Relaxed surfaces of InPb5Cs6Br18 (P-1)

Miller indices refer to the conventional cell with roughly a = 11.5 Å, b = 14.1 Å, c = 16.4 Å, alpha = 71.5°, beta = 87.8°, gamma = 67.9°. A slab's termination, or an adsorbate's site, needn't be the most stable one. Unless it was free, the lattice is the bulk crystal's, which may come from another functional.

A (10-2) slab (72 Br, 24 Cs, 4 In and 20 Pb atoms), relaxed in r2SCAN+rVV10 with the first 37 atoms held:
120
Lattice="14.1418 0 0 -0.2802 25.1918 0 0 0 29.3522" pbc="T T F"
Br 2.175 25.112 12.322
In 0 0 13.349
Pb 7.003 4.158 13.333
Pb 13.955 8.452 13.341
Pb 6.931 12.596 13.349
Pb -0.093 16.739 13.356
Pb 6.858 21.034 13.365
Br 11.686 0.08 14.376
Br 4.24 4.177 14.537
Br 4.112 20.995 14.519
Br 11.089 8.5 14.559
Br 4.197 12.528 14.597
Br 11.486 16.662 14.608
Br 7.372 15.14 14.744
Br 0.439 14.133 14.833
Br 0.188 22.946 14.762
Br 7.349 23.609 14.808
Br 0.467 5.937 14.868
Br 7.397 6.729 14.852
Cs 4.558 8.936 14.997
Cs 4.778 0.593 15.123
Cs 11.592 12.073 15.149
Cs 11.768 3.659 15.169
Cs 4.687 17.436 15.216
Cs 11.628 20.28 15.206
Br 0.937 1.592 15.44
Br 7.913 19.47 15.529
Br 0.841 10.077 15.624
Br 0.895 18.45 15.592
Br 8.109 2.507 15.665
Br 7.91 10.998 15.697
Pb 9.386 0.01 16.646
Pb 2.168 4.217 16.626
Pb 9.092 8.423 16.606
Pb 2.073 12.579 16.647
In 9.099 16.813 16.626
Pb 1.982 21.047 16.605
Br 2.221 6.569 8.443
Br 2.687 15.076 8.535
Br 9.755 5.855 8.576
Br 9.386 14.252 8.628
Br 9.733 22.77 8.594
Br 2.163 23.476 8.607
Cs 14.001 0.742 8.695
Br 2.956 10.822 8.706
Br 10.348 1.796 8.823
Cs 6.988 3.563 8.803
Cs 6.684 11.716 8.796
Br 3.398 19.212 8.79
Cs 7.048 20.367 8.845
Br 3.199 2.376 8.901
Cs 13.976 9.055 8.864
Br 10.183 10.185 8.874
Cs 0.122 17.472 8.904
Br 10.367 18.667 8.99
In 4.244 8.339 9.396
Pb 11.297 12.613 9.844
Pb 11.499 4.197 9.903
Pb 4.489 16.751 9.87
Pb 11.449 21.04 10.006
Pb 3.933 25.15 9.991
Br 5.83 14.237 11.145
Br 12.961 15.065 11.137
Br 5.704 22.798 11.053
Br 5.955 5.822 11.267
Br 12.805 6.636 11.286
Br 12.962 23.679 11.33
Cs 2.255 4.855 11.529
Cs 9.095 7.95 11.537
Cs 2.223 12.935 11.522
Cs 2.196 21.284 11.544
Cs 9.052 24.8 11.584
Cs 9.295 16.296 11.695
Br 6.276 1.676 11.837
Br 13.246 10.912 11.898
Br 6.381 18.531 11.852
Br 13.337 19.268 11.932
Br 13.635 2.282 12.003
Br 6.213 10.104 11.952
Br 9.798 4.022 12.142
Br 2.401 8.486 12.061
Br 2.737 16.908 12.052
Br 9.716 12.589 12.172
Br 9.72 21.153 12.21
Br 10.449 5.845 17.849
Br 3.574 6.803 17.822
Br 3.132 15.266 17.776
Br 10.399 22.692 17.794
Br 3.277 23.618 17.814
Cs 6.603 13.55 17.916
Br 10.28 14.043 17.939
Cs 13.418 16.161 17.913
Cs 6.788 4.642 18.016
Cs 13.891 7.793 18.055
Cs 6.772 21.532 18.107
Cs 13.68 24.627 18.067
Br 11.104 9.947 18.247
Br 3.996 2.414 18.279
Br 4.258 10.702 18.32
Br 3.776 19.514 18.314
Br 11.2 1.789 18.354
Br 6.616 17.04 18.422
Br -0.218 21.109 18.406
Br 0.01 4.274 18.537
Br 13.974 12.572 18.529
Br 6.978 25.158 18.495
Br 10.755 18.756 18.561
Br 7.104 7.986 19.4
In 4.646 8.494 19.504
Pb 3.819 17.106 19.841
Pb 4.263 0.138 19.938
Pb 10.931 12.235 19.921
Pb 11.18 4.075 19.964
Pb 11.112 21.027 20.055
Br 8.305 11.709 20.469
Br 1.19 17.447 20.581
Br 8.64 3.707 20.842
Br 1.742 0.347 20.909
Br 8.581 21.053 21.085
Br 3.416 8.264 21.616

A (1-10) slab (72 Br, 24 Cs, 4 In and 20 Pb atoms), relaxed in r2SCAN+rVV10 with the first 60 atoms held:
120
Lattice="16.3732 0 0 -4.8973 20.773 0 0 0 31.874" pbc="T T F"
Br 10.569 1.525 12.684
Br 1.643 15.389 12.726
Br -1.99 8.492 12.823
Cs -0.396 4.957 12.936
Cs 3.449 12.021 12.913
Cs 7.222 18.623 12.959
Br 7.04 11.362 13.217
Br 5.793 15.263 13.17
Br 10.908 18.499 13.186
Br 2.125 0.452 13.266
Br 14.813 1.46 13.261
Br 6.286 1.617 13.348
Br 3.154 4.535 13.318
Br 10.212 8.555 13.375
Br -2.38 15.524 13.39
Br 9.94 14.367 13.45
Br 1.97 8.696 13.583
Br 6.169 7.421 13.657
Cs 8.416 4.556 13.777
Cs 12.24 11.554 13.824
Br 12.336 5.023 14.02
Br -0.335 12.063 14.032
Cs -0.205 18.485 13.976
Br 3.605 18.982 13.975
Pb 12.231 2.21 15.055
Pb 3.997 2.299 15.083
Pb 7.893 9.223 15.125
In 3.497 16.148 15.104
Pb 11.683 16.148 15.104
Pb -0.341 9.312 15.153
Br -0.446 6.499 16.189
Br 3.388 13.313 16.234
Cs 7.198 13.811 16.232
Br 7.328 20.232 16.176
Cs 3.474 6.966 16.432
Cs 11.126 20.742 16.385
Br 9.92 2.827 16.626
Br 5.722 4.102 16.551
Br 1.678 2.967 16.834
Br 9.373 16.771 16.819
Br -2.947 17.928 16.758
Br 8.737 6.987 16.89
Br 5.604 9.905 16.861
Br 13.45 10.062 16.948
Br 9.766 11.07 16.943
Br 4.851 0.16 16.992
Br 12.458 13.796 17.022
Br 1.2 17.032 17.038
Cs -0.228 13.672 17.25
Cs 12.286 6.565 17.272
Cs 3.544 20.274 17.296
Br 13.881 3.03 17.386
Br 1.322 9.997 17.524
Br 5.35 16.906 17.483
Pb 8.061 4.533 18.449
Pb -0.136 4.634 18.509
Pb 3.704 11.522 18.537
In 11.89 11.522 18.537
Pb 7.543 18.41 18.565
Pb -0.653 18.511 18.625
Pb 3.818 11.74 8.188
In 7.944 4.695 8.333
Pb 11.796 11.176 8.476
Br 11.658 8.51 9.099
Br 7.935 2.084 9.25
Br 1.542 12.756 9.349
Br 5.318 13.614 9.416
Cs 11.689 1.561 9.45
Br -0.997 15.946 9.522
Cs 2.823 16.579 9.649
Br 5.169 19.198 9.97
Br -3.116 19.621 10.027
Br 5.74 5.409 10.141
Br 1.449 6.358 10.088
Br 4.171 9.739 10.059
Br 9.693 11.772 10.082
Br 8.271 16.313 10.11
Br 9.443 20.074 10.159
Br 0.46 2.486 10.308
Cs 4.094 1.808 10.437
Br -2.711 11.84 10.372
Cs 0.269 9.63 10.512
Cs 11.802 16.472 10.46
Br 9.844 5.393 10.576
Br 0.903 19.341 10.634
Cs 7.786 8.643 10.667
In 0.054 0.171 11.469
Pb 7.737 14.007 11.546
Pb -0.603 14.135 11.579
Pb 3.249 20.679 11.605
Pb 3.717 6.818 11.708
Pb 11.968 6.942 11.875
Br 6.14 12.895 19.487
Br 1.965 6.158 19.591
Br 11.101 8.949 19.639
Cs 3.898 3.204 19.689
Cs 11.434 15.951 19.782
Br 10.017 20.234 19.861
Br 7.259 1.838 20.01
Br 6.229 5.943 19.955
Cs 7.458 9.559 20.031
Br -2.406 11.919 20.037
Br -1.38 16.195 20.046
Br 10.213 12.647 20.155
Br 1.731 12.951 20.184
Br 10.414 5.089 20.345
Br 14.287 6.094 20.261
Br 5.743 20.497 20.343
Br -2.35 20.636 20.368
Cs 4.144 15.489 20.509
Br 2.139 18.699 20.478
Cs 12.905 2.61 20.628
Br 3.924 9.419 20.566
Br 7.851 16.658 20.731
Cs 0.387 9.383 20.76
Br 0.149 2.852 21.3
Pb 3.375 20.758 21.747
Pb 11.489 7.282 21.823
Pb 0.308 0.172 21.853
Br 9.132 7.919 22.948
